Relaxed point defects in Bi3ScS6 (R-3)

Each is one defect in a periodic cell, named by the atoms that it adds and removes. Nearby atoms may have rearranged, and its site needn't be the most stable one. Unless it was free, the lattice is the bulk crystal's, which may come from another functional.

One Bi vacancy (Bi17S36Sc6, charge -1), loosely relaxed in r2SCAN+rVV10:
59
Lattice="5.8703 -10.1676 0 -5.8703 -10.1676 0 0 0 -13.0884" pbc="T T T"
S 2.1 -13.795 -12.339
S -0.96 -11.543 -12.283
S -1.292 -15.341 -12.185
S 0.75 -2.122 -11.662
Bi 0.574 -9.395 -11.265
Bi -3.129 -5.996 -11.251
Bi 2.095 -4.856 -11.282
S 0.646 -19.019 -11.078
S 4.545 -9.495 -11.079
Sc -0.018 -13.492 -10.877
Bi 4.17 -12.255 -10.499
Bi -3.241 -10.863 -10.447
S -0.97 -4.881 -10.364
S -1.59 -8.376 -10.195
S 1.952 -7.237 -10.193
S 1.339 -11.578 -9.699
S -2.16 -13.288 -9.464
S 1.186 -15.069 -9.329
Sc -0.12 -6.762 -8.77
S -0.875 -18.195 -7.929
S 4.555 -11.932 -7.932
S -3.781 -10.533 -7.865
S 1.224 -5.114 -7.321
S 0.668 -8.687 -7.217
S -2.065 -6.441 -7.088
Bi 0.814 -16.303 -7.015
Bi 1.811 -11.409 -7.039
Bi -2.883 -13.03 -6.895
Sc 5.778 -10.012 -6.601
Bi 2.852 -7.359 -6.255
Bi -1.918 -8.918 -6.138
Bi -0.929 -4.03 -6.124
S -1.337 -15.151 -5.87
S 2.038 -13.821 -5.87
S -0.746 -11.636 -5.948
S 3.59 -9.864 -5.254
S -4.552 -8.434 -5.182
S 0.696 -1.939 -5.12
Sc 0.002 -13.54 -4.376
S -1.336 -8.511 -3.569
S 2.192 -7.06 -3.547
S -0.734 -4.751 -3.532
S 0.719 -15.49 -2.841
S -2.082 -13.235 -2.841
S 1.288 -11.954 -2.843
Bi 3.028 -9.537 -2.633
Bi -3.946 -7.997 -2.604
Bi 0.858 -2.691 -2.57
Sc 0.012 -6.798 -2.177
Bi 2.808 -14.206 -1.804
Bi -0.885 -10.86 -1.78
Bi -1.922 -15.672 -1.704
S -0.733 -18.411 -1.546
S -3.792 -10.426 -1.463
S 4.497 -11.759 -1.433
S 0.813 -8.825 -0.848
S -2.189 -6.484 -0.829
S 1.354 -5.098 -0.776
Sc -5.857 -10.185 -0.074

One Bi vacancy (Bi17S36Sc6, charge +1), loosely relaxed in r2SCAN+rVV10:
59
Lattice="5.8703 -10.1676 0 -5.8703 -10.1676 0 0 0 -13.0884" pbc="T T T"
S 2.045 -13.918 -12.427
S -0.933 -11.503 -12.357
S -1.307 -15.335 -12.176
Bi -3.098 -6.198 -11.381
S 0.455 -1.98 -11.449
Bi 0.595 -9.393 -11.327
Bi 2.071 -4.853 -11.289
S -4.927 -8.662 -11.2
Sc -0.036 -13.427 -10.962
Bi -3.27 -10.92 -10.463
S -0.875 -5.026 -10.506
Bi 3.811 -12.808 -10.336
S -0.882 -18.623 -10.215
S -1.536 -8.441 -10.166
S 1.974 -7.215 -10.139
S 1.169 -11.453 -9.691
S -2.157 -13.348 -9.523
S 1.607 -14.722 -9.404
Sc -0.109 -6.811 -8.749
S -0.498 -18.329 -8.228
S 4.45 -11.998 -7.913
S -3.766 -10.62 -7.914
S 1.218 -5.136 -7.303
Bi 1.116 -15.996 -7.099
S 0.616 -8.673 -7.091
S -2.024 -6.408 -7.053
Bi 1.76 -11.341 -6.997
Bi -2.817 -13.082 -6.923
Sc 5.835 -10.206 -6.623
Bi -2.05 -8.925 -6.151
Bi 2.746 -7.29 -6.202
Bi -0.869 -3.983 -6.087
S -1.276 -15.179 -5.969
S -0.797 -11.622 -5.882
S 2.04 -13.828 -5.761
S 3.617 -9.87 -5.375
S -4.708 -8.319 -5.35
S 0.805 -1.964 -5.101
Sc -0.097 -13.593 -4.365
S 2.157 -7.085 -3.657
S -1.505 -8.486 -3.608
S -0.726 -4.75 -3.516
S 1.275 -11.996 -2.882
S 0.658 -15.53 -2.822
S -2.118 -13.271 -2.795
Bi 3.042 -9.619 -2.677
Bi -4.091 -8.023 -2.656
Bi 0.861 -2.758 -2.505
Sc -0.037 -6.841 -2.246
Bi 2.763 -14.194 -1.873
Bi -0.881 -10.857 -1.851
Bi -1.93 -15.694 -1.658
S -0.869 -18.45 -1.364
S 4.47 -11.762 -1.417
S -3.839 -10.442 -1.384
S 0.87 -8.865 -1.003
S -2.29 -6.601 -0.917
S 1.297 -5.148 -0.791
Sc 0.028 -0.074 -0.037

One Bi vacancy (Bi17S36Sc6, charge +3), relaxed in r2SCAN+rVV10:
59
Lattice="5.8703 -10.1676 0 -5.8703 -10.1676 0 0 0 -13.0884" pbc="T T T"
Sc 0.019 -0.032 -13.058
S 2.201 -13.885 -12.329
S -0.881 -11.477 -12.329
S -1.216 -15.11 -12.155
Bi 0.551 -9.51 -11.396
S 3.28 -8.026 -11.396
Bi -2.95 -6.171 -11.363
S 0.617 -2.001 -11.409
Bi 2.24 -4.509 -11.212
S 0.742 -18.729 -11.142
Sc 0.144 -13.347 -10.88
S 4.722 -9.32 -10.687
S -0.73 -5.106 -10.477
Bi -3.227 -10.772 -10.384
Bi 3.967 -12.85 -10.27
S -1.474 -8.406 -10.095
S 2.589 -6.89 -9.801
S 1.429 -11.375 -9.706
S -2.008 -13.077 -9.487
S 1.764 -14.651 -9.316
Sc -0.05 -6.86 -8.663
S -3.823 -10.44 -7.878
S 4.557 -12.038 -7.792
S 1.34 -5.136 -7.388
Bi 1.297 -15.843 -7.031
Bi 1.86 -11.298 -6.958
S 0.731 -8.671 -7.028
S -1.903 -6.407 -6.998
Bi -2.718 -13.001 -6.884
Sc 0.091 -0.241 -6.301
Bi -2.005 -8.947 -6.082
Bi 2.774 -7.212 -6.09
S -1.219 -15.096 -6.033
Bi -0.745 -4.028 -6.03
S -0.73 -11.587 -5.823
S 2.151 -13.837 -5.656
S 3.675 -9.858 -5.376
S -4.636 -8.377 -5.289
S 0.987 -2.088 -4.961
Sc -0.073 -13.611 -4.298
S 2.223 -7.018 -3.586
S -1.439 -8.47 -3.543
S -0.71 -4.719 -3.412
S 1.309 -11.996 -2.874
S 0.685 -15.538 -2.782
S -2.09 -13.282 -2.753
Bi 3.088 -9.643 -2.639
Bi -4.052 -8.05 -2.595
Bi 0.921 -2.788 -2.294
Sc 0.015 -6.797 -2.163
Bi -0.875 -10.818 -1.898
Bi 2.803 -14.175 -1.838
Bi -1.856 -15.694 -1.609
S -0.823 -18.452 -1.393
S 4.47 -11.76 -1.334
S -3.794 -10.435 -1.316
S 0.917 -8.889 -1.01
S -2.23 -6.589 -0.849
S 1.376 -5.148 -0.655

One Bi vacancy (Bi17S36Sc6, charge +2, atomic moments summing to 0.6 μB), loosely relaxed in r2SCAN+rVV10:
59
Lattice="5.8703 -10.1676 0 -5.8703 -10.1676 0 0 0 -13.0884" pbc="T T T"
S 2.058 -13.927 -12.419
S -0.938 -11.52 -12.371
S -1.3 -15.354 -12.156
Bi -3.078 -6.188 -11.39
S 0.449 -1.944 -11.444
Bi 0.576 -9.395 -11.349
Bi 2.067 -4.86 -11.312
S 0.86 -18.805 -11.195
Sc -0.023 -13.421 -10.979
S -0.873 -5.043 -10.519
Bi -3.202 -11 -10.441
Bi 3.796 -12.815 -10.32
S -1.548 -8.448 -10.164
S 1.98 -7.222 -10.163
S -0.864 -18.652 -10.135
S 1.187 -11.443 -9.703
S -2.151 -13.325 -9.528
S 1.621 -14.706 -9.396
Sc -0.1 -6.829 -8.758
S -0.443 -18.292 -8.221
S 4.444 -11.984 -7.901
S -3.793 -10.604 -7.919
S 1.221 -5.137 -7.322
Bi 1.178 -15.918 -7.069
S 0.617 -8.67 -7.083
Bi 1.75 -11.316 -7.007
S -2.008 -6.4 -7.049
Bi -2.829 -13.059 -6.902
Sc -0.025 -0.089 -6.544
Bi -2.055 -8.936 -6.153
Bi 2.725 -7.259 -6.183
Bi -0.859 -3.996 -6.09
S -1.274 -15.153 -6.003
S -0.811 -11.608 -5.879
S 2.047 -13.816 -5.736
S 3.608 -9.866 -5.384
S -4.713 -8.32 -5.359
S 0.839 -1.983 -5.087
Sc -0.122 -13.59 -4.36
S 2.152 -7.07 -3.65
S -1.509 -8.496 -3.611
S -0.74 -4.751 -3.515
S 1.272 -11.993 -2.903
S 0.646 -15.534 -2.839
S -2.122 -13.278 -2.784
Bi 3.032 -9.616 -2.689
Bi -4.102 -8.035 -2.664
Bi 0.866 -2.781 -2.481
Sc -0.052 -6.848 -2.248
Bi 2.753 -14.202 -1.888
Bi -0.883 -10.85 -1.874
Bi -1.915 -15.704 -1.654
S -0.871 -18.454 -1.379
S 4.459 -11.772 -1.439
S -3.836 -10.442 -1.387
S 0.862 -8.868 -1.013
S -2.302 -6.602 -0.915
S 1.293 -5.157 -0.791
Sc 0.01 -0.096 -0.085
